Relaxed structures: Cmcm ScSi(111) on C2/m Ni3Sn4(100)

3 cells of ScSi(111) on 4 of Ni3Sn4(100), with [11-2] along [011]; the film is strained by +2.0% and −1.0% in the plane and −0.2% along its normal. The learned potential PET-MAD placed the film on the substrate, for up to three pairs of terminations. DFT then relaxed up to 6 Å on each side of the interface, with the rest of the substrate held and the rest of the film rigid, and the same atoms of each slab alone.

The interface (24 Ni, 30 Sc, 30 Si and 32 Sn atoms), relaxed in r2SCAN+rVV10:
116
Lattice="4.0406 5.2005 0 -8.0812 10.401 0 0 0 38.4" pbc="T T F"
Sn -2.023 5.794 7.6
Sn 2.018 5.794 7.6
Sn -6.063 10.994 7.6
Sn -2.023 10.994 7.6
Sn -0.004 3.583 8.535
Sn -4.044 8.783 8.535
Sn -0.004 8.783 8.535
Sn -4.044 13.984 8.535
Ni -0.004 1.033 9.319
Ni -4.044 6.234 9.319
Ni -0.004 6.234 9.319
Ni -4.044 11.434 9.319
Ni -2.021 4.712 10.052
Ni 2.02 4.712 10.052
Ni -6.061 9.912 10.052
Ni -2.021 9.912 10.052
Sn -2.023 7.347 10.499
Sn 2.018 7.347 10.499
Sn -6.064 12.547 10.499
Sn -2.023 12.547 10.499
Sn -0.001 4.986 11.668
Sn -4.042 10.187 11.668
Sn -0.001 10.187 11.668
Sn -4.042 15.387 11.668
Ni -2.021 3.622 12.545
Ni 2.019 3.622 12.545
Ni -6.062 8.822 12.545
Ni -2.021 8.822 12.545
Sn -4.06 12.615 13.34
Sn -0.001 2.238 13.413
Sn -4.035 7.385 13.36
Sn 0.013 7.418 13.418
Sn 2.03 5.181 14.547
Sn -6.088 10.393 14.5
Sn -2.016 5.11 14.574
Sn -2.004 10.307 14.551
Ni -2.061 12.938 14.964
Ni -2.029 7.722 15.07
Ni -6.01 13.038 15.097
Ni -2.001 2.586 15.163
Ni -4.042 11.442 15.738
Ni -4.062 6.191 15.828
Ni -0.009 6.267 15.85
Ni 0.036 1.139 15.859
Sn -4.132 8.756 16.25
Sn -3.968 14.174 16.409
Sn 0.07 3.711 16.507
Sn -0.018 8.871 16.498
Sn -2.169 11.834 17.447
Sn -2.081 6.645 17.503
Sn 2.025 6.627 17.535
Sn -5.834 11.905 17.513
Ni -4.017 10.234 18.118
Ni 0.202 0.292 18.308
Ni -0.067 5.331 18.414
Ni -0.182 10.575 18.382
Si -1.494 3.823 19.507
Si -2.735 9.003 19.471
Si -4.208 14.12 19.558
Sc 1.177 3.167 19.742
Sc -0.05 8.251 19.676
Sc -5.421 8.45 19.651
Sc -4.118 11.487 20.28
Sc 2.568 6.243 20.387
Sc -2.728 6.266 20.374
Si -6.919 10.82 20.445
Si -1.351 10.795 20.386
Si -0.122 5.598 20.603
Si -5.572 9.637 22.14
Si 1.154 4.409 22.215
Si -0.193 9.647 22.171
Sc -1.557 3.847 22.32
Sc -2.877 9.059 22.285
Sc -4.242 14.262 22.329
Sc 1.067 1.699 22.885
Sc -0.275 6.939 22.91
Sc -1.597 12.113 22.854
Si -4.301 11.545 23.034
Si -2.972 6.346 23.071
Si 2.407 6.346 23.079
Si -1.743 5.169 24.768
Si 3.644 5.169 24.768
Si -3.09 10.369 24.768
Sc 0.925 4.566 24.925
Sc -5.809 9.767 24.925
Sc -0.421 9.767 24.925
Sc -1.804 2.463 25.484
Sc -3.151 7.664 25.484
Sc -4.498 12.864 25.484
Si 0.866 1.863 25.64
Si -0.481 7.063 25.64
Si -1.828 12.264 25.64
Si 0.736 5.887 27.344
Si -5.998 11.088 27.344
Si -0.611 11.088 27.344
Sc -1.963 5.291 27.515
Sc 3.425 5.291 27.515
Sc -3.31 10.492 27.515
Sc 0.664 3.197 28.062
Sc -6.07 8.398 28.062
Sc -0.683 8.398 28.062
Si -3.372 7.766 28.197
Si 2.016 7.766 28.197
Si -4.718 12.967 28.197
Si -0.827 1.475 30.045
Si -2.174 6.675 30.045
Si -3.521 11.876 30.045
Sc 0.498 5.995 30.06
Sc -6.236 11.196 30.06
Sc -0.849 11.196 30.06
Sc -2.187 3.879 30.549
Sc -3.534 9.08 30.549
Sc -4.881 14.28 30.549
Si 0.556 3.283 30.858
Si -6.179 8.484 30.858
Si -0.791 8.484 30.858

The strained slab of Cmcm ScSi(111) alone (30 Sc and 30 Si atoms), relaxed in r2SCAN+rVV10:
60
Lattice="4.0406 5.2005 0 -8.0812 10.401 0 0 0 25.6" pbc="T T F"
Si -1.41 3.715 7.133
Si -2.757 8.915 7.133
Si -4.104 14.116 7.133
Sc 1.321 3.108 7.438
Sc -5.414 8.309 7.438
Sc -0.026 8.309 7.438
Si -0.028 5.514 7.922
Sc -2.709 6.191 7.932
Sc 2.678 6.191 7.932
Si -6.762 10.714 7.922
Si -1.374 10.714 7.922
Sc -4.056 11.391 7.932
Si 1.163 4.406 9.799
Si -5.572 9.606 9.799
Si -0.184 9.606 9.799
Sc -1.526 3.801 9.917
Sc -2.873 9.001 9.917
Sc -4.22 14.202 9.917
Sc 1.097 1.67 10.474
Sc -0.25 6.871 10.474
Sc -1.597 12.071 10.474
Si -2.948 6.303 10.643
Si 2.439 6.303 10.643
Si -4.295 11.504 10.643
Si -1.726 5.132 12.365
Si 3.662 5.132 12.365
Si -3.073 10.333 12.365
Sc 0.943 4.53 12.521
Sc -5.792 9.73 12.521
Sc -0.404 9.73 12.521
Sc -1.787 2.427 13.08
Sc -3.134 7.627 13.08
Sc -4.481 12.828 13.08
Si 0.883 1.826 13.237
Si -0.464 7.026 13.237
Si -1.811 12.227 13.237
Si 0.753 5.851 14.94
Si -5.981 11.051 14.94
Si -0.594 11.051 14.94
Sc -1.946 5.254 15.112
Sc 3.442 5.254 15.112
Sc -3.293 10.455 15.112
Sc 0.682 3.161 15.658
Sc -6.053 8.361 15.658
Sc -0.665 8.361 15.658
Si -3.354 7.73 15.793
Si 2.033 7.73 15.793
Si -4.701 12.93 15.793
Si -0.81 1.438 17.641
Si -2.157 6.639 17.641
Si -3.504 11.839 17.641
Sc 0.515 5.959 17.657
Sc -6.219 11.159 17.657
Sc -0.831 11.159 17.657
Sc -2.17 3.843 18.145
Sc -3.517 9.043 18.145
Sc -4.864 14.244 18.145
Si 0.573 3.247 18.454
Si -6.161 8.447 18.454
Si -0.774 8.447 18.454

The interface (24 Ni, 30 Sc, 30 Si and 32 Sn atoms), relaxed in r2SCAN+rVV10:
116
Lattice="4.0406 5.2005 0 -8.0812 10.401 0 0 0 38.4" pbc="T T F"
Sn -2.022 3.26 7.519
Sn 2.019 3.26 7.519
Sn -6.062 8.461 7.519
Sn -2.022 8.461 7.519
Ni -0.002 2.052 8.436
Ni -4.043 7.253 8.436
Ni -0.002 7.253 8.436
Ni -4.043 12.453 8.436
Sn -2.021 5.788 9.101
Sn 2.02 5.788 9.101
Sn -6.061 10.989 9.101
Sn -2.021 10.989 9.101
Sn -0.001 3.597 10.316
Sn -4.042 8.798 10.316
Sn -0.001 8.798 10.316
Sn -4.042 13.998 10.316
Ni -0.002 0.982 10.861
Ni -4.043 6.183 10.861
Ni -0.002 6.183 10.861
Ni -4.043 11.383 10.861
Ni -2.021 4.711 11.63
Ni 2.02 4.711 11.63
Ni -6.062 9.911 11.63
Ni -2.021 9.911 11.63
Sn -2.023 7.305 12.145
Sn 2.017 7.305 12.145
Sn -6.064 12.505 12.145
Sn -2.023 12.505 12.145
Sn -0.002 5.017 13.31
Sn -4.042 10.207 13.3
Sn 0.008 10.22 13.309
Sn -4.046 15.404 13.304
Ni -6.059 8.781 14.127
Ni -2.01 3.636 14.165
Ni 2.019 3.624 14.174
Ni -2.026 8.844 14.204
Sn 0.034 2.205 14.949
Sn -4.068 7.415 15.04
Sn -0.005 7.412 14.965
Sn -4.043 12.63 14.979
Sn -6.042 10.203 16.135
Sn 1.998 5.123 16.24
Sn -1.968 5.167 16.227
Sn -2.007 10.471 16.233
Ni 2.031 7.665 16.535
Ni -2.02 7.723 16.625
Ni -6.055 12.945 16.735
Ni 0.147 0.987 17.337
Ni -4.21 11.454 17.393
Ni -3.982 6.192 17.584
Ni 0.087 6.119 17.682
Sn 0.032 8.761 17.798
Sn -0.176 3.523 17.936
Ni -2.02 12.699 17.869
Sn -3.861 8.914 17.96
Sn -4.096 14.091 18.004
Si -6.167 12.081 19.015
Sc -2.065 6.484 19.616
Si -4.814 6.911 19.669
Sc -0.779 1.205 19.788
Si 0.6 7.006 19.756
Sc -3.453 11.545 19.877
Sc -6.156 9.45 20.261
Si -2.111 3.664 20.511
Sc 0.574 4.38 20.502
Sc -0.74 9.51 20.509
Si -3.465 8.828 20.615
Si -4.889 14.067 20.566
Si -0.855 2.519 22.242
Si -3.579 12.902 22.234
Si -2.205 7.639 22.267
Sc -6.278 12.297 22.277
Sc -4.94 7.107 22.374
Sc 0.468 7.121 22.444
Sc -2.303 4.966 22.945
Sc 3.093 4.999 22.954
Sc -3.658 10.188 22.959
Si -6.339 9.623 23.08
Si 0.386 4.41 23.154
Si -0.972 9.594 23.154
Si 1.619 3.23 24.836
Si -5.115 8.431 24.836
Si 0.272 8.431 24.836
Sc -1.1 2.628 24.993
Sc -2.447 7.828 24.993
Sc -3.794 13.029 24.993
Sc 0.211 5.725 25.551
Sc -6.523 10.926 25.551
Sc -1.136 10.926 25.551
Si -2.506 5.124 25.708
Si 2.881 5.124 25.708
Si -3.853 10.325 25.708
Si -1.289 3.949 27.412
Si -2.636 9.149 27.412
Si -3.983 14.35 27.412
Sc 1.399 3.352 27.583
Sc -5.335 8.553 27.583
Sc 0.052 8.553 27.583
Sc -2.708 6.459 28.129
Sc 2.68 6.459 28.129
Sc -4.055 11.66 28.129
Si -0.009 5.828 28.264
Si -6.744 11.028 28.264
Si -1.356 11.028 28.264
Sc -1.527 4.056 30.128
Si 1.188 4.737 30.113
Sc -2.874 9.257 30.128
Si -5.546 9.937 30.113
Si -0.159 9.937 30.113
Sc -4.221 14.458 30.128
Sc 1.175 1.941 30.617
Sc -0.172 7.141 30.617
Sc -1.519 12.342 30.617
Si -2.816 6.545 30.926
Si 2.571 6.545 30.926
Si -4.163 11.746 30.926

The interface (24 Ni, 30 Sc, 30 Si and 32 Sn atoms), relaxed in r2SCAN+rVV10:
116
Lattice="4.0406 5.2005 0 -8.0812 10.401 0 0 0 38.4" pbc="T T F"
Sn -0.003 3.753 7.524
Sn -4.043 8.953 7.524
Sn -0.003 8.953 7.524
Sn -4.043 14.154 7.524
Ni 0 1.063 8.308
Ni -4.041 6.263 8.308
Ni 0 6.264 8.308
Ni -4.041 11.464 8.308
Ni -2.022 4.776 8.98
Ni 2.018 4.776 8.98
Ni -6.063 9.976 8.98
Ni -2.022 9.976 8.98
Sn -2.022 7.406 9.276
Sn 2.018 7.406 9.276
Sn -6.063 12.607 9.276
Sn -2.022 12.607 9.276
Sn -0.001 4.99 10.595
Sn -4.041 10.19 10.595
Sn -0.001 10.19 10.595
Sn -4.041 15.391 10.595
Ni -2.02 3.611 11.428
Ni 2.02 3.611 11.428
Ni -6.061 8.811 11.428
Ni -2.02 8.811 11.428
Sn 0 2.22 12.236
Sn -4.041 7.42 12.236
Sn 0 7.421 12.236
Sn -4.041 12.621 12.236
Sn 1.997 5.163 13.428
Sn -1.964 10.321 13.42
Sn -6.069 10.375 13.386
Sn -2.043 5.093 13.47
Ni -2.005 7.662 13.924
Ni -2.004 12.937 13.872
Ni -6.047 12.985 13.914
Ni 1.976 7.725 13.999
Ni -4.004 11.496 14.631
Ni -0.004 1.101 14.737
Ni -4.037 6.198 14.789
Ni -0.043 6.244 14.882
Sn -4.018 8.812 15.098
Sn -3.994 14.117 15.233
Sn 0 3.65 15.304
Sn -0.073 8.834 15.383
Sn -6.006 11.785 16.308
Sn 2.014 6.476 16.429
Sn -1.983 11.76 16.388
Sn -2.093 6.346 16.5
Ni -4.002 10.434 16.949
Ni -7.992 10.51 17.268
Ni 0.061 5.037 17.447
Ni -0.174 10.241 17.642
Sn -5.921 9.076 17.812
Sn 2.313 3.721 17.939
Sn -2.326 8.869 17.927
Sn -2.06 3.694 18.061
Si -7.151 10.839 19.481
Si -0.253 5.684 19.61
Si -1.476 10.923 19.582
Sc -4.3 11.35 19.569
Sc 2.363 6.242 19.705
Sc -2.889 6.322 19.783
Sc -0.212 8.45 20.317
Sc 1.055 3.145 20.433
Sc -5.639 8.332 20.545
Si -4.285 14.163 20.521
Si -2.899 9.015 20.577
Si -1.545 3.811 20.653
Si 2.542 4.95 22.221
Si -4.197 10.229 22.222
Si -2.841 5.011 22.263
Sc -6.888 10.749 22.337
Sc -0.116 5.575 22.358
Sc -1.477 10.751 22.375
Sc -4.109 12.895 22.941
Sc -1.42 2.464 22.972
Sc -2.757 7.701 22.961
Si 1.282 3.059 23.125
Si -0.057 8.287 23.102
Si -5.438 8.276 23.157
Si 0.049 4.247 24.833
Si -6.685 9.447 24.833
Si -1.298 9.448 24.833
Sc -2.619 4.85 24.99
Sc 2.768 4.85 24.99
Sc -3.966 10.05 24.99
Sc -5.277 6.953 25.548
Sc 0.11 6.953 25.548
Sc -6.624 12.153 25.548
Si -1.213 2.353 25.705
Si -2.56 7.553 25.705
Si -3.907 12.754 25.705
Si -2.43 3.528 27.408
Si -3.777 8.729 27.408
Si -5.124 13.929 27.408
Sc 0.269 4.125 27.58
Sc -6.465 9.325 27.58
Sc -1.078 9.325 27.58
Sc -2.358 6.218 28.126
Sc 3.029 6.218 28.126
Sc -3.705 11.419 28.126
Si -5.057 6.85 28.261
Si 0.331 6.85 28.261
Si -6.404 12.051 28.261
Si 0.48 2.741 30.11
Sc -2.192 3.421 30.125
Si -0.867 7.941 30.11
Sc -3.539 8.621 30.125
Si -2.214 13.142 30.11
Sc -4.886 13.822 30.125
Sc 0.493 5.537 30.613
Sc -6.241 10.737 30.613
Sc -0.854 10.737 30.613
Si -2.25 6.133 30.923
Si 3.138 6.133 30.923
Si -3.597 11.333 30.923
